Relaxed crystal structures

Pd8S (R-3m), relaxed in r2SCAN:
{"group": "R-3m", "cell": {"a": 5.579, "c": 31.759}, "sites": [["Pd", "6c", 0, 0, 0.3913], ["Pd", "18h", 0.838, 0.162, 0.0597], ["Pd", "6c", 0, 0, 0.1294], ["Pd", "18h", 0.4997, 0.5003, 0.1317], ["S", "6c", 0, 0, 0.3211]]}

Pd6S (P-3m1), relaxed in r2SCAN:
{"group": "P-3m1", "cell": {"a": 5.595, "c": 8.343}, "sites": [["Pd", "1b", 0, 0, 0.5], ["Pd", "3f", 0.5, 0, 0.5], ["Pd", "2d", "1/3", "2/3", 0.2192], ["Pd", "6i", 0.8374, 0.1626, 0.2278], ["S", "2d", "1/3", "2/3", 0.9526]]}

Pd11S2 (P-4m2), relaxed in r2SCAN:
{"group": "P-4m2", "cell": {"a": 3.93, "c": 13.438}, "sites": [["Pd", "1a", 0, 0, 0], ["Pd", "2e", 0, 0, 0.2072], ["Pd", "2f", 0.5, 0.5, 0.2027], ["Pd", "2g", 0, 0.5, 0.3523], ["Pd", "2g", 0, 0.5, 0.6438], ["Pd", "1c", 0.5, 0.5, 0.5], ["Pd", "1d", 0, 0, 0.5], ["S", "2g", 0, 0.5, 0.1049]]}

Pd13S4 (P-42m), relaxed in r2SCAN:
{"group": "P-42m", "cell": {"a": 5.546, "c": 9.55}, "sites": [["Pd", "1a", 0, 0, 0], ["Pd", "2g", 0, 0, 0.2935], ["Pd", "2h", 0.5, 0.5, 0.2893], ["Pd", "4m", 0, 0.5, 0.2876], ["Pd", "4n", 0.2509, 0.2509, 0.4937], ["S", "4n", 0.2473, 0.2473, 0.1513]]}

Pd7S2 (P-4m2), no spin, relaxed in r2SCAN:
{"group": "P-4m2", "cell": {"a": 3.935, "c": 9.552}, "sites": [["Pd", "1a", 0, 0, 0], ["Pd", "2e", 0, 0, 0.2927], ["Pd", "2f", 0.5, 0.5, 0.2872], ["Pd", "2g", 0, 0.5, 0.4943], ["S", "2g", 0, 0.5, 0.1489]]}
